Relaxed surfaces of GeZr15O32 (P1)

Miller indices refer to the conventional cell with roughly a = 6.8 Å, b = 10.4 Å, c = 8.0 Å, alpha = 90.0°, beta = 88.0°, gamma = 90.0°. A slab's termination, or an adsorbate's site, needn't be the most stable one. Unless it was free, the lattice is the bulk crystal's, which may come from another functional.

A (011) slab (2 Ge, 64 O and 30 Zr atoms), relaxed in r2SCAN with the first 43 atoms held:
96
Lattice="6.8386 0 0 0.48 13.0012 0 0 0 26.9387" pbc="T T F"
O 1.64 8.335 11.146
O 4.072 11.564 11.071
O 4.864 1.826 11.189
Zr 5.126 4.098 11.535
Zr 1.953 10.617 11.59
Zr 3.327 0.527 11.845
O 1.996 2.081 11.842
O 4.982 6.094 11.836
Zr 6.938 7.032 11.852
Zr 3.641 7.647 11.941
O 1.861 12.594 11.893
Zr 6.853 1.154 12.021
O 5.597 8.575 11.958
Zr 1.824 4.075 12.211
Zr 5.495 10.58 12.257
O 2.124 6.272 12.614
O 6.656 3.191 12.679
O 3.426 9.632 12.737
O 5.856 12.82 12.863
O 3.785 3.747 13.088
O 0.58 10.26 13.111
O 6.771 6.722 13.828
O 3.192 0.212 13.878
O 0.607 1.143 14.071
O 3.912 7.435 14.211
O 1.638 4.256 14.344
O 5.182 10.814 14.378
Zr 1.894 6.499 14.751
Ge 5.339 12.962 14.766
O 5.032 1.812 14.959
Zr 0.109 2.899 14.997
O 1.707 8.509 15.001
Zr 3.665 9.422 14.982
Zr 3.646 3.499 15.106
O 5.554 4.42 15.054
Zr 7.19 10.126 15.117
O 2.301 11.004 15.137
Zr 1.726 0.016 15.351
Zr 5.425 6.442 15.388
O 6.89 12.259 15.649
O 5.703 8.681 15.755
O 2.122 2.211 15.853
O 3.42 5.513 15.883
O 6.522 1.745 7.511
O 3.62 8.283 7.558
O 0.778 9.43 7.735
O 4.96 5.545 7.88
O 3.482 2.583 7.989
O 2.01 12.42 7.992
Zr 1.442 1.63 8.398
O 1.266 3.737 8.425
O 5.636 12.54 8.415
O 1.863 6.17 8.517
Zr 3.336 4.542 8.613
Ge 4.987 8.325 8.677
O 5.213 10.085 8.75
Zr 7.212 11.114 8.652
Zr 6.749 5.23 8.78
Zr 1.974 8.202 8.784
Zr 5.124 1.615 8.919
Zr 3.769 11.744 8.931
O 6.456 7.426 9.217
O 5.407 3.732 9.524
O 3.117 0.648 9.64
O 2.307 10.356 9.559
O 0.218 1.286 9.96
O 3.838 7.893 9.977
O 3.147 4.418 10.627
O 6.872 10.97 10.689
O 0.313 5.137 10.928
O 0.541 6.104 16.309
O 4.241 12.681 16.262
O 6.726 2.743 17.017
O 3.499 9.275 17
O 3.88 3.386 17.344
O 0.603 9.975 17.269
O 1.517 0.211 17.443
O 5.187 6.75 17.473
Zr 3.718 5.326 18.034
Zr 5.426 8.946 18.008
Zr 0.508 11.866 18.032
Zr 1.809 2.449 18.054
Zr 0.348 6.031 18.297
O 2.356 6.877 18.294
Zr 3.998 12.526 18.256
O 5.525 0.371 18.351
O 1.789 4.473 18.521
O 5.398 10.978 18.489
Zr 5.483 2.447 18.566
Zr 2.265 8.965 18.556
O 3.361 1.42 19.011
O 5.497 4.682 18.977
O 7.045 7.987 18.969
O 2.231 11.162 18.985
O 4.013 8.742 19.425
O 0.387 2.234 19.455

A (011) slab (2 Ge, 64 O and 30 Zr atoms), relaxed in r2SCAN with the first 42 atoms held:
96
Lattice="6.8386 0 0 0.48 13.0012 0 0 0 26.9307" pbc="T T F"
O 3.912 7.435 11.043
O 1.638 4.256 11.176
O 5.182 10.814 11.21
Zr 1.894 6.499 11.583
Ge 5.339 12.962 11.599
O 5.032 1.812 11.792
Zr 0.109 2.899 11.829
O 1.707 8.509 11.833
Zr 3.665 9.422 11.814
Zr 3.646 3.499 11.938
O 5.554 4.42 11.886
Zr 7.19 10.126 11.95
O 2.301 11.004 11.969
Zr 1.726 0.016 12.183
Zr 5.425 6.442 12.22
O 6.89 12.259 12.481
O 5.703 8.681 12.587
O 2.122 2.211 12.685
O 3.42 5.513 12.715
O 0.525 6.17 13.103
O 4.214 12.735 13.064
O 3.523 9.214 13.828
O 6.723 2.747 13.862
O 0.664 9.957 14.149
O 3.94 3.412 14.23
O 1.508 0.183 14.306
O 5.212 6.675 14.349
Zr 5.474 8.947 14.695
Zr 1.821 2.464 14.75
Zr 3.674 5.376 15.005
O 2.343 6.93 15.001
O 5.33 10.943 14.996
Zr 0.447 11.881 15.012
O 5.464 0.423 15.117
O 1.729 4.441 15.053
Zr 3.989 12.496 15.101
Zr 0.362 6.003 15.181
Zr 5.363 2.428 15.417
Zr 2.171 8.924 15.371
O 7.003 8.04 15.839
O 2.471 11.121 15.774
O 3.294 1.48 15.897
O 3.288 4.242 7.497
O 6.918 10.803 7.541
O 0.289 5.087 7.902
O 5.01 1.764 8.015
O 1.825 8.334 7.987
O 4.034 11.641 7.971
Zr 5.047 4.077 8.376
Zr 1.83 10.589 8.402
O 1.918 2.029 8.453
O 5.533 8.547 8.486
O 4.943 6.134 8.602
O 1.809 12.625 8.634
Zr 3.373 0.53 8.695
Zr 6.98 6.983 8.658
Zr 1.864 4.06 8.896
Zr 3.594 7.672 8.914
Zr 6.813 1.16 8.962
Zr 5.511 10.578 8.958
O 2.126 6.245 9.484
O 6.66 3.156 9.571
O 3.453 9.632 9.618
O 5.861 12.799 9.757
O 3.805 3.717 9.936
O 0.589 10.234 9.952
O 6.748 6.783 10.641
O 3.175 0.278 10.701
O 0.593 1.121 10.919
O 5.703 4.684 16.03
O 0.471 2.068 16.331
O 4.153 8.578 16.298
O 3.521 5.14 17.015
O 7.077 11.547 16.984
O 0.989 5.959 17.185
O 4.216 12.309 17.329
O 5.042 2.633 17.483
O 1.971 9.121 17.48
Zr 3.57 1.251 18.049
Ge 5.238 4.853 17.998
Zr 2.195 11.341 18.024
Zr 0.531 7.714 18.056
O 5.457 6.683 18.241
Zr 0.177 2.001 18.284
Zr 3.958 8.376 18.272
O 1.609 0.38 18.395
O 2.16 2.792 18.544
Zr 2.216 4.904 18.548
O 5.933 9.16 18.458
Zr 5.841 11.324 18.565
O 6.793 4.088 18.704
O 5.344 0.552 18.965
O 3.797 10.331 18.971
O 2.278 7.083 19.086
O 4.052 4.612 19.33
O 0.763 11.148 19.428

A (01-1) slab (2 Ge, 64 O and 30 Zr atoms), relaxed in r2SCAN with the first 40 atoms held:
96
Lattice="6.8386 0 0 -0.2151 13.0792 0 0 0 27.0756" pbc="T T F"
O 1.776 8.841 11.223
O 5.376 2.073 11.333
O 3.073 5.487 11.314
O 6.195 12.315 11.493
Zr 3.327 3.237 11.761
Zr 6.591 9.771 11.766
Ge 4.859 0.267 11.95
O 3.192 1.19 11.969
O 0.178 5.278 12.048
Zr 1.546 6.832 11.982
O 6.424 7.781 11.965
Zr 5.078 6.201 12.089
O 3.519 11.871 12.101
Zr 1.511 12.795 12.151
Zr 0.015 3.225 12.411
Zr 3.294 9.84 12.383
O 3.565 7.59 12.752
O 1.293 10.783 12.849
O 0.607 1.238 12.918
O 4.864 4.2 12.851
O 1.996 3.633 13.262
O 5.249 10.058 13.286
O 5.032 0.548 13.79
O 1.359 7.097 13.991
O 5.356 6.411 14.347
O 1.907 12.864 14.402
O 6.656 3.103 14.549
O 3.079 9.571 14.505
Zr 0.109 0.787 14.852
Zr 3.317 7.346 14.869
Zr 5.126 4.438 15.137
O 3.785 2.847 15.19
O 3.175 5.345 15.176
O 0.232 9.368 15.208
Zr 1.606 10.929 15.169
O 6.508 11.86 15.218
Zr 1.824 3.779 15.285
Zr 5.148 10.275 15.301
Zr 3.646 0.833 15.459
Zr 0.004 7.393 15.584
O 4.749 5.518 7.662
O 1.124 12.102 7.717
O 1.706 4.673 8.126
O 4.967 11.271 8.138
O 3.156 1.416 8.215
O 6.477 8.035 8.206
Zr 6.493 5.676 8.572
O 3.366 7.767 8.642
Zr 2.883 12.247 8.589
O 0.015 1.227 8.653
Zr 4.817 9.337 8.832
O 2.785 10.171 8.76
Zr 1.52 2.766 8.862
O 6.349 3.64 8.925
Zr 3.321 5.721 9.067
Zr 1.437 8.645 9.106
Zr 6.545 12.276 9.139
Zr 4.972 2.04 9.155
O 3.597 3.517 9.695
O -0.016 10.137 9.723
O 1.298 6.671 9.756
O 4.718 0.103 9.857
O 5.236 6.062 10.084
O 1.629 12.5 10.159
O 1.373 2.894 10.832
O 4.612 9.492 10.816
O 3.726 11.655 15.944
O 1.647 1.741 16.028
O 0.278 5.223 15.999
O 4.798 8.254 16.054
O 5.597 1.171 16.378
O 1.953 7.673 16.465
O 4.938 4.623 17.144
O 1.495 11.116 17.153
O 2.09 3.927 17.456
O 3.446 0.562 17.559
O 5.539 10.154 17.578
O 6.497 7.399 17.752
Ge 4.909 8.41 17.911
Zr 1.966 1.956 18.159
Zr 0.021 4.901 18.222
Zr 3.468 11.451 18.182
Zr 5.456 1.27 18.382
O 3.875 7.009 18.433
O 3.383 9.353 18.441
O 0.606 0.466 18.513
Zr 1.78 7.918 18.489
O 0.001 2.877 18.563
Zr 3.693 4.891 18.693
Zr 0.322 11.304 18.774
O 5.113 12.376 19.045
O 3.743 2.65 19.068
O 1.651 5.92 19.102
O 0.701 9.38 19.328
O 5.44 5.056 19.601
O 2.133 11.733 19.563

A (1-10) slab (2 Ge, 64 O and 30 Zr atoms), relaxed in r2SCAN with the first 40 atoms held:
96
Lattice="7.9795 0 0 0.3558 12.3021 0 0 0 25.9176" pbc="T T F"
O 2.929 0.015 10.825
O 7.21 6.11 10.768
O 4.377 8.959 10.989
Zr 6.185 7.851 11.318
Zr 2.02 1.779 11.391
O 0.24 2.79 11.421
Zr 0.619 4.793 11.437
Zr 4.773 11.035 11.426
Zr 4.147 4.441 11.595
Zr 8.259 10.574 11.602
Zr 6.575 1.453 11.668
Zr 2.693 7.552 11.667
O 4.522 6.476 12.013
O 0.347 0.282 12.101
O 5.584 3.195 12.22
O 1.726 9.286 12.192
O 6.436 9.844 12.444
O 2.368 3.762 12.488
O 5.036 0.406 12.622
O 1.234 6.51 12.687
O 3.764 10.81 13.231
O 7.614 4.734 13.276
O 6.618 7.433 13.378
O 2.393 1.366 13.463
O 3.356 7.992 13.679
O 7.082 1.811 13.773
O 4.402 4.694 13.947
O 0.55 10.722 13.914
Zr 2.393 9.719 14.21
Zr 0.6 0.543 14.313
Zr 6.199 3.593 14.25
Ge 0.259 6.248 14.25
Zr 4.807 6.72 14.308
Zr 4.09 0.18 14.451
Zr 6.873 9.356 14.512
Zr 2.625 3.348 14.562
O 4.455 2.237 14.918
O 0.599 8.003 14.944
O 5.858 11.136 15.028
O 1.544 5.178 15.084
O 7.297 1.251 7.51
O 5.881 4.216 7.545
O 3.403 7.258 7.531
O 2.468 10.117 7.822
O 2.861 4.285 7.859
O 7.181 10.543 7.863
O 4.144 0.96 8.131
O 0.304 6.934 8.084
Zr 2.134 6.079 8.435
Zr 4.377 3.232 8.495
Zr 6.32 12.288 8.503
Zr 0.608 9.334 8.574
Ge 7.851 2.399 8.747
Zr 6.564 5.68 8.725
Zr 3.981 8.744 8.769
Zr 2.836 11.931 8.841
O 0.174 4.144 9.086
O 5.585 7.502 9.177
O 4.589 10.812 9.169
O 1.299 1.45 9.297
O 6.302 2.015 9.638
O 2.276 8.087 9.657
O 5.009 4.771 9.789
O 1.214 10.936 9.789
O 7.618 8.966 10.337
O 3.477 2.793 10.387
O 2.343 5.642 10.511
O 6.59 11.861 10.528
O 6.687 5.683 15.313
O 2.629 11.691 15.301
O 5.367 8.407 15.449
O 1.169 2.263 15.473
O 7.649 0.23 16.09
O 3.864 6.393 16.08
O 6.547 3.205 16.222
O 2.687 9.282 16.196
O 3.19 3.696 16.635
O 7.446 9.775 16.601
O 4.284 0.398 16.69
Zr 6.382 11.576 17.012
Zr 2.213 5.494 17.084
Zr 4.873 2.506 17.154
Zr 1.049 8.573 17.218
Zr 0.287 1.927 17.33
O 0.457 6.57 17.317
Zr 4.481 8.072 17.321
Zr 6.806 5.187 17.4
Zr 2.914 11.275 17.372
O 0.574 4.013 17.796
O 4.733 10.256 17.772
O 1.739 0.764 17.979
O 6.388 1.155 18.031
O 5.857 6.92 18.03
O 2.714 7.325 18.08
O 5.413 4.013 18.315
O 1.615 10.134 18.35

A (110) slab (2 Ge, 64 O and 30 Zr atoms), relaxed in r2SCAN with the first 40 atoms held:
96
Lattice="7.9795 0 0 -0.2399 12.4513 0 0 0 25.7706" pbc="T T F"
O 4.481 4.513 10.824
O 0.346 10.721 10.844
O 1.773 1.633 11.045
O 5.543 7.872 10.964
Zr 3.551 2.72 11.321
Zr 5.98 5.778 11.323
Zr 7.366 8.932 11.308
Zr 1.499 6.198 11.539
Zr 1.789 12.014 11.474
Zr 0.023 3.003 11.584
Zr 5.364 12.396 11.578
Zr 3.879 9.274 11.663
O 1.799 4.13 11.987
O 5.699 10.359 12.042
O 7.018 1.287 12.247
O 2.871 7.525 12.161
O 7.636 6.862 12.346
O 3.807 0.654 12.472
O 6.614 4.134 12.534
O 2.391 10.328 12.608
O 4.964 5.998 13.162
O 3.926 3.13 13.357
O 7.789 9.259 13.352
O 0.708 12.247 13.362
O 0.638 2.524 13.652
O 4.498 8.828 13.67
O 1.73 5.954 13.806
O 5.83 12.239 13.922
Ge 7.642 0.982 14.021
Zr 2.098 3.87 14.213
Zr 3.552 7.055 14.176
Zr 6.037 10.114 14.261
Zr 5.589 4.307 14.352
Zr 4.212 1.113 14.479
Zr 0.062 7.324 14.457
Zr 1.482 10.497 14.453
O 6.022 2.248 14.772
O 1.856 8.428 14.883
O 7.053 5.574 14.959
O 2.992 11.784 14.972
O 4.594 9.689 7.564
O 7.783 0.503 7.776
O 0.657 3.529 7.8
O 3.584 6.8 7.78
O 4.446 0.174 7.922
O 0.221 6.278 7.926
O 1.487 9.787 8.077
O 5.899 3.789 8.177
Ge 7.483 4.7 8.463
Zr 1.736 7.512 8.535
Zr 3.316 10.843 8.516
Zr 5.964 1.268 8.59
Zr 5.116 8.14 8.75
Zr 1.302 1.879 8.78
Zr 4.022 4.927 8.821
Zr -0.101 11.089 8.815
O 3.03 3.077 9.151
O 5.677 6.128 9.192
O 6.799 9.326 9.189
O 1.622 12.249 9.228
O 2.396 5.896 9.74
O 3.422 8.79 9.658
O 7.605 2.191 9.772
O 6.231 12.062 9.756
O 7.708 4.849 10.302
O 0.834 7.857 10.332
O 5.006 1.644 10.407
O 3.633 11.215 10.573
O 3.791 5.07 15.241
O 2.743 2.191 15.38
O 6.543 8.33 15.404
O 7.684 10.89 15.372
O -0.004 1 15.833
O 1.206 4.172 15.995
O 5.073 10.387 16.053
O 3.959 7.463 16.169
O 4.732 0.758 16.579
O 5.81 4.013 16.602
O 0.629 6.926 16.596
O 1.782 10.256 16.705
Zr 6.446 1.896 16.924
Zr 7.571 5.134 16.935
Zr 3.507 11.377 16.977
Zr 2.292 8.151 17.098
Zr 1.871 2.462 17.213
Zr 4.122 5.444 17.306
Zr 5.69 8.692 17.255
Zr 0.01 11.595 17.262
O 2.045 0.311 17.642
O 5.932 6.455 17.718
O -0.034 3.16 17.858
O 3.254 3.645 17.91
O 3.851 9.461 18.01
O 7.133 9.83 17.959
O 6.985 0.405 18.137
O 2.819 6.598 18.258
